Relaxed structures: GaAs0.5Sb0.5/In0.0625Al0.9375As on In0.0625Ga0.9375As(001)

Each layer is strained to the substrate's lattice, and an alloy is one quasirandom cell.

Bulk In0.0625Al0.9375As, strained in its (001) plane (In0.0625Al0.9375As), relaxed in r2SCAN+rVV10:
{"group": "P-4m2", "cell": {"a": 8.03, "c": 11.406}, "sites": [["Al", "1b", 0.5, 0.5, 0], ["Al", "1c", 0.5, 0.5, 0.5], ["Al", "1d", 0, 0, 0.5], ["Al", "2g", 0, 0.5, 0.4998], ["Al", "2g", 0, 0.5, 0.9999], ["Al", "8l", 0.2516, 0.2521, 0.2521], ["As", "4j", 0, 0.2501, 0.3751], ["As", "4j", 0, 0.2621, 0.8674], ["As", "4k", 0.2499, 0.5, 0.125], ["As", "4k", 0.2514, 0.5, 0.623], ["In", "1a", 0, 0, 0]]}

A superlattice of the two layers (22 Al, 38 As, 24 Ga, 2 In and 10 Sb atoms), relaxed in r2SCAN:
96
Lattice="8.0299 0 0 0 8.0299 0 0 0 35.2766" pbc="T T T"
Ga 8.025 0.023 0.816
Ga 4.096 4.019 0.832
Ga 7.964 3.991 0.757
Ga 4.017 0 0.858
As 1.987 0.022 2.269
As 6.039 0.013 2.262
Sb 1.988 4.006 2.332
As 6.055 3.998 2.274
Ga 6.032 1.999 3.724
Ga 6.085 6.026 3.659
Ga 2.004 1.895 3.84
Ga 1.913 6.148 3.778
As 4.053 1.956 5.207
As 7.997 1.97 5.208
As 7.979 6.065 5.204
Sb 4.037 6.052 5.26
Ga 8.023 4.018 6.569
Ga 7.942 0.004 6.682
Ga 4.013 3.883 6.687
Ga 4.125 0.111 6.804
As 6.073 0.05 8.25
Sb 1.98 0.037 8.272
Sb 1.966 3.968 8.261
Sb 6.056 3.985 8.259
Ga 6.027 6.145 9.71
Ga 6.126 1.903 9.83
Ga 2.014 6.016 9.832
Ga 1.886 2.002 9.954
Sb 4.046 1.961 11.398
As 7.979 1.952 11.416
Sb 4.062 6.077 11.398
Sb 7.993 6.051 11.396
Ga 7.917 3.902 12.86
Ga 4.151 4.016 12.941
Ga 8.028 0.087 13
Ga 4.009 0.008 13.108
Sb 2.001 3.985 14.374
As 6.053 3.974 14.435
As 1.969 0.044 14.486
As 6.055 0.03 14.475
Ga 6.106 6.005 15.822
Ga 6.015 2.014 15.938
Ga 1.908 6.083 15.884
Ga 2.031 1.964 16.006
As 8.007 5.936 17.341
As 4.038 1.992 17.44
As 8.021 2.089 17.351
Sb 4.025 6.033 17.387
Al 4.015 3.926 18.937
Al 8.028 4.01 18.854
In 8.008 8.028 18.882
Al 4.034 0.083 18.966
As 1.985 4 20.331
As 6.043 4.001 20.335
As 2.08 0.014 20.422
As 5.947 0.014 20.461
Al 1.999 2.025 21.808
Al 6.029 2.034 21.822
Al 2.019 6.005 21.78
Al 6.01 5.997 21.794
As 0.002 2.012 23.239
As 4.011 2.023 23.223
As 0.003 6.02 23.203
As 4.011 6.009 23.219
Al 4.014 0 24.634
Al 0.001 4.024 24.648
Al 4.012 4.017 24.637
Al 0 8.023 24.645
As 2.02 4.019 26.051
As 6.008 4.019 26.051
As 2.01 8.029 26.07
As 6.018 8.029 26.07
Al 2.024 2.023 27.478
Al 6.005 2.021 27.481
Al 2.024 6.01 27.481
Al 6.004 6.011 27.484
As 4.012 2.01 28.936
As 0.002 2.107 28.851
As 0.002 5.927 28.853
As 4.012 6.022 28.934
In 0.012 0.002 30.372
Al 0 4.016 30.373
Al 4.014 4.019 30.369
Al 4.007 8.028 30.361
As 2.011 4.02 31.807
As 6.019 4.02 31.804
As 2.114 8.028 31.901
As 5.919 8.028 31.863
Al 5.993 2.011 33.234
Al 6.007 6.022 33.249
Al 2.036 2.03 33.262
Al 2.025 6.002 33.277
As 8.016 1.993 34.617
As 4.029 2.016 34.701
As 4.03 6.018 34.701
As 8.017 6.035 34.66
